Relaxed point defects in Sm2Zr2O5S2 (I4/mmm)

Each is one defect in a periodic cell, named by the atoms that it adds and removes. Nearby atoms may have rearranged, and its site needn't be the most stable one. Unless it was free, the lattice is the bulk crystal's, which may come from another functional.

N in place of one O atom (NO44S18Sm18Zr18, charge +1), loosely relaxed in r2SCAN:
99
Lattice="11.8961 0 0 0 11.8961 0 5.948 5.948 11.9831" pbc="T T T"
O 3.96 0.024 0.01
O 7.939 0.026 0.01
O 3.96 7.932 0.005
O 7.938 7.933 0.005
O 11.897 7.92 0.018
O 11.898 0.199 0.143
Zr 3.975 3.992 1.929
Zr 7.92 3.991 1.928
Zr 11.895 4.114 1.882
Zr 3.976 7.965 1.954
Zr 7.919 7.965 1.954
Zr 11.895 8.025 1.968
Zr 3.979 11.909 1.96
Zr 7.918 11.91 1.961
Zr 11.896 12.054 2.136
O 2.009 4.146 2.427
O 9.885 4.144 2.429
O 4.008 5.989 2.543
O 7.889 5.988 2.54
O 1.988 7.972 2.545
O 9.907 7.972 2.545
O 11.895 10.026 2.517
O 3.987 2.006 2.568
O 7.909 2.006 2.566
O 5.948 3.998 2.559
O 11.894 6.037 2.58
O 5.948 7.993 2.552
O 3.955 9.944 2.558
O 7.941 9.945 2.557
O 5.948 11.914 2.552
O 2.006 11.966 2.608
O 9.891 11.966 2.608
N 11.896 2.319 3.072
Sm 2.029 5.986 4.038
Sm 9.863 5.986 4.039
Sm 5.951 5.958 4.117
Sm 5.949 9.901 4.134
Sm 9.905 9.916 4.148
Sm 13.885 9.917 4.148
Sm 5.951 13.914 4.119
Sm 2.185 13.785 4.226
Sm 9.71 13.784 4.228
S 11.898 3.45 4.475
S 3.968 3.984 4.945
S 7.929 3.984 4.946
S 11.897 7.932 4.925
S 3.957 7.918 4.952
S 7.939 7.92 4.952
S 11.896 11.835 4.984
S 4.025 11.856 4.993
S 7.872 11.854 4.994
S 9.984 5.844 6.965
S 13.808 5.843 6.964
S 5.948 5.92 7.029
S 9.907 9.893 7.034
S 13.887 9.894 7.033
S 5.948 9.876 7.051
S 5.949 13.897 7.052
S 9.923 13.885 7.073
S 13.87 13.884 7.073
Sm 11.895 7.898 7.828
Sm 3.979 3.961 7.882
Sm 7.918 3.962 7.883
Sm 3.973 7.897 7.855
Sm 7.926 7.896 7.854
Sm 3.974 11.88 7.885
Sm 7.925 11.879 7.882
Sm 11.895 11.868 7.868
Sm 11.895 15.829 8.014
O 5.95 7.886 9.434
O 9.918 7.891 9.388
O 13.875 7.891 9.386
O 7.939 9.88 9.42
O 11.898 9.881 9.404
O 15.856 9.88 9.42
O 5.95 11.883 9.436
O 9.913 11.869 9.442
O 13.881 11.87 9.441
O 7.926 13.865 9.448
O 15.867 13.865 9.448
O 7.921 5.934 9.458
O 11.897 5.911 9.462
O 15.873 5.934 9.458
O 11.897 13.866 9.473
O 9.916 15.848 9.473
O 13.876 15.848 9.472
O 5.949 15.874 9.517
Zr 9.906 5.939 10.043
Zr 13.888 5.94 10.043
Zr 5.95 9.882 9.977
Zr 9.921 9.878 10
Zr 13.875 9.878 10
Zr 9.901 13.847 10.036
Zr 13.893 13.848 10.036
Zr 5.949 13.873 10.041
Zr 5.949 5.959 10.143
O 5.947 9.847 11.925
O 9.959 9.875 11.957
O 13.835 9.875 11.957

N in place of one O atom (NO44S18Sm18Zr18, atomic moments summing to 0.5 μB), loosely relaxed in r2SCAN:
99
Lattice="11.8961 0 0 0 11.8961 0 5.948 5.948 11.9831" pbc="T T T"
O 3.975 3.918 0.016
O 7.922 3.919 0.016
O 3.963 7.918 0.025
O 7.932 7.917 0.025
O 11.896 7.928 0.016
O 3.982 11.904 0.034
O 7.914 11.905 0.033
N 11.898 0.646 0.069
O 11.898 1.788 0.947
Zr 11.895 3.822 1.854
Zr 3.958 3.915 1.972
Zr 7.935 3.916 1.972
Zr 3.953 7.893 1.983
Zr 7.939 7.893 1.983
Zr 11.894 7.868 1.968
Zr 3.967 11.874 1.99
Zr 7.926 11.874 1.99
Zr 11.895 11.947 2.109
O 1.952 3.796 2.531
O 9.943 3.797 2.53
O 11.896 5.843 2.52
O 3.913 5.896 2.548
O 7.98 5.896 2.548
O 11.894 9.883 2.522
O 4.029 1.948 2.607
O 7.865 1.949 2.604
O 5.947 3.963 2.559
O 1.972 7.882 2.566
O 5.946 7.877 2.558
O 9.92 7.881 2.564
O 3.931 9.884 2.564
O 7.963 9.884 2.565
O 5.946 11.825 2.579
O 1.993 11.937 2.627
O 9.9 11.938 2.627
Sm 5.949 5.915 4.135
Sm 9.942 5.884 4.105
Sm 13.849 5.883 4.106
Sm 5.946 9.873 4.144
Sm 9.918 9.871 4.132
Sm 13.873 9.873 4.132
Sm 5.951 13.86 4.152
Sm 9.843 13.853 4.235
Sm 13.944 13.851 4.234
S 11.896 3.882 4.927
S 11.897 7.887 4.946
S 3.965 3.964 4.975
S 7.931 3.966 4.974
S 3.956 7.893 4.952
S 7.938 7.895 4.952
S 3.984 11.859 4.99
S 7.912 11.856 4.989
S 11.894 11.89 4.954
S 9.925 5.937 7.033
S 13.867 5.934 7.034
S 5.949 9.909 7.032
S 9.926 9.916 7.035
S 13.867 9.917 7.034
S 5.947 5.948 7.054
S 5.948 13.924 7.067
S 9.907 13.887 7.085
S 13.886 13.886 7.085
Sm 3.978 4 7.92
Sm 7.919 4.001 7.917
Sm 11.894 3.972 7.884
Sm 3.966 7.94 7.869
Sm 7.93 7.939 7.867
Sm 11.897 7.929 7.872
Sm 3.97 11.906 7.882
Sm 7.93 11.909 7.879
Sm 11.895 11.899 7.893
O 7.942 5.984 9.45
O 9.924 7.94 9.435
O 13.87 7.94 9.436
O 5.949 7.979 9.405
O 7.939 9.933 9.439
O 11.897 9.929 9.448
O 15.856 9.932 9.44
O 5.95 11.928 9.383
O 11.897 5.96 9.451
O 15.852 5.985 9.451
O 9.921 11.902 9.459
O 13.873 11.901 9.457
O 7.932 13.896 9.463
O 11.897 13.893 9.461
O 15.862 13.895 9.464
O 9.91 15.878 9.472
O 13.883 15.877 9.472
O 5.949 15.911 9.554
Zr 9.915 9.915 10.039
Zr 13.88 9.915 10.039
Zr 5.95 9.975 10.025
Zr 5.949 13.911 10.046
Zr 9.913 13.886 10.047
Zr 13.881 13.886 10.047
Zr 9.913 5.964 10.057
Zr 13.88 5.964 10.056
Zr 5.949 6.063 10.099
O 5.948 10.285 11.943

N in place of one O atom (NO89S36Sm36Zr36, charge -1), relaxed in r2SCAN:
198
Lattice="9.9134 -1.9827 -11.9831 -1.9827 9.9134 -11.9831 9.9134 5.948 11.9831" pbc="T T T"
Zr 7.931 7.985 -22.016
S 7.93 7.902 -18.972
S 5.942 5.941 -16.922
S 9.918 5.945 -16.925
S 9.913 9.914 -16.921
Sm 7.931 3.962 -16.109
Sm 3.965 7.93 -16.113
Sm 7.93 7.928 -16.104
Sm 11.892 7.929 -16.111
O 7.927 1.979 -14.543
O 5.944 3.962 -14.53
O 9.914 3.964 -14.545
O 3.961 5.943 -14.529
O 7.929 5.942 -14.528
O 11.896 5.945 -14.528
O 1.979 7.929 -14.534
O 5.941 7.927 -14.528
O 9.915 7.926 -14.526
O 3.96 9.911 -14.534
O 7.928 9.911 -14.522
O 11.897 9.911 -14.532
O 13.878 11.894 -14.535
Zr 9.913 1.979 -13.948
Zr 5.946 5.945 -13.942
Zr 9.912 5.941 -13.939
Zr 1.979 9.912 -13.942
Zr 5.944 9.912 -13.945
Zr 9.913 9.91 -13.945
Zr 13.877 9.913 -13.943
O 5.952 1.987 -11.982
O 9.914 1.987 -12.011
O 1.982 5.948 -11.983
O 5.947 5.948 -11.983
O 9.913 5.931 -11.981
O 1.981 9.908 -11.984
O 5.941 9.915 -11.984
O 9.915 9.911 -11.984
O 13.877 9.912 -11.984
Zr 9.915 1.933 -10.032
Zr 5.96 1.988 -10.019
Zr 1.986 5.95 -10.021
Zr 5.948 5.95 -10.021
Zr 9.913 5.929 -10.017
Zr 13.88 5.951 -10.02
Zr 1.974 9.912 -10.021
Zr 5.943 9.916 -10.024
Zr 9.913 9.907 -10.024
Zr 13.878 9.914 -10.023
N 9.915 0.002 -9.411
O 7.92 2.044 -9.423
O 11.91 2.047 -9.423
O 5.929 3.975 -9.432
O 9.913 3.986 -9.39
O 13.904 3.977 -9.432
O 3.967 5.95 -9.43
O 7.927 5.958 -9.429
O 11.9 5.958 -9.431
O 2.006 7.925 -9.434
O 5.945 7.936 -9.433
O 9.91 7.929 -9.428
O 13.88 7.933 -9.43
O 0.013 9.857 -9.424
O 3.965 9.922 -9.431
O 7.929 9.916 -9.436
O 11.893 9.906 -9.433
O 15.858 9.908 -9.433
O 5.95 11.899 -9.436
O 9.914 11.894 -9.436
O 13.856 11.887 -9.433
O 17.847 11.88 -9.392
O 15.849 13.82 -9.425
Sm 7.981 0.001 -7.898
Sm 11.847 0.001 -7.897
Sm 3.973 3.966 -7.858
Sm 7.944 3.963 -7.861
Sm 11.883 3.964 -7.861
Sm -0.011 7.938 -7.864
Sm 3.962 7.933 -7.858
Sm 7.93 7.931 -7.858
Sm 11.895 7.93 -7.859
Sm 15.862 7.935 -7.86
Sm 3.952 11.896 -7.861
Sm 7.93 11.895 -7.865
Sm 11.902 11.895 -7.86
Sm 15.875 11.901 -7.863
S 5.946 1.986 -7.033
S 9.914 2.014 -6.986
S 13.883 1.987 -7.033
S 1.986 5.946 -7.032
S 5.948 5.955 -7.028
S 9.913 5.968 -7.015
S 13.88 5.953 -7.03
S 1.987 9.913 -7.033
S 5.948 9.918 -7.033
S 9.911 9.915 -7.032
S 13.876 9.91 -7.03
S 17.843 9.897 -7.021
S 9.914 13.877 -7.038
S 13.874 13.873 -7.033
S 3.966 -0.002 -4.952
S 0.002 3.963 -4.959
S 15.859 3.966 -4.951
S 7.93 11.893 -4.954
S 7.93 0 -4.938
S 3.968 3.965 -4.948
S 7.927 3.973 -4.934
S 11.899 3.972 -4.935
S 3.966 7.932 -4.944
S 7.928 7.935 -4.941
S 11.895 7.933 -4.941
S 15.857 7.928 -4.948
S 3.966 11.896 -4.949
S 11.893 11.893 -4.946
Sm 1.983 1.981 -4.129
Sm 5.947 1.982 -4.129
Sm 9.912 1.983 -4.119
Sm 13.877 1.982 -4.13
Sm 1.983 5.946 -4.126
Sm 5.945 5.948 -4.121
Sm 9.912 5.95 -4.119
Sm 13.879 5.947 -4.122
Sm 17.844 5.946 -4.128
Sm 5.946 9.914 -4.123
Sm 9.911 9.914 -4.122
Sm 13.877 9.911 -4.122
Sm 5.947 13.878 -4.127
Sm 9.912 13.877 -4.127
O 1.984 -0.004 -2.563
O -0.001 1.98 -2.57
O 1.985 3.964 -2.559
O 17.841 3.961 -2.561
O 5.947 11.894 -2.551
O 7.929 13.874 -2.565
O 3.964 1.981 -2.549
O 7.925 1.983 -2.542
O 11.898 1.983 -2.543
O 5.945 3.966 -2.545
O 9.912 3.967 -2.54
O 13.88 3.965 -2.547
O 3.965 5.948 -2.546
O 11.894 5.949 -2.542
O 15.86 5.945 -2.547
O 7.928 5.951 -2.541
O 5.947 7.932 -2.545
O 9.911 7.932 -2.544
O 13.878 7.929 -2.545
O 3.965 9.913 -2.548
O 7.928 9.916 -2.546
O 11.892 9.913 -2.545
O 9.91 11.893 -2.55
Zr 3.962 3.964 -1.956
Zr 7.928 3.965 -1.957
Zr 11.897 3.964 -1.958
Zr 15.863 3.962 -1.957
Zr 3.963 7.93 -1.957
Zr 7.929 7.933 -1.955
Zr 11.896 7.931 -1.956
Zr 15.863 7.928 -1.956
Zr 7.929 11.9 -1.955
Zr 11.894 11.896 -1.958
O 3.964 3.972 0.001
O 7.928 3.967 0.002
O 11.9 3.964 0.002
O 15.864 3.956 0
O 3.967 7.934 0.001
O 7.931 7.936 0.003
O 11.896 7.932 0.003
O 7.931 11.911 0.001
Zr 3.957 3.973 1.964
Zr 7.928 3.968 1.962
Zr 11.901 3.964 1.962
Zr 15.871 3.961 1.963
Zr 7.933 7.941 1.964
Zr 11.903 7.931 1.963
Zr 7.933 11.919 1.967
O 3.954 1.986 2.537
O 9.914 3.967 2.548
O 11.897 5.947 2.547
O 15.875 5.948 2.537
O 7.932 5.953 2.547
O 5.952 7.943 2.55
O 9.917 7.933 2.549
O 11.903 9.912 2.55
O 5.949 3.966 2.553
O 13.88 3.968 2.553
O 13.882 7.927 2.552
O 7.937 9.92 2.555
O 9.92 11.892 2.551
Sm 9.915 5.949 4.118
Sm 13.894 5.948 4.123
Sm 5.944 5.951 4.123
Sm 9.917 9.918 4.123
S 7.93 3.964 4.944
S 7.931 7.93 4.946
S 11.899 7.927 4.946
S 9.913 5.944 7.019
Zr 9.913 5.947 10.017
O 9.913 5.942 11.954
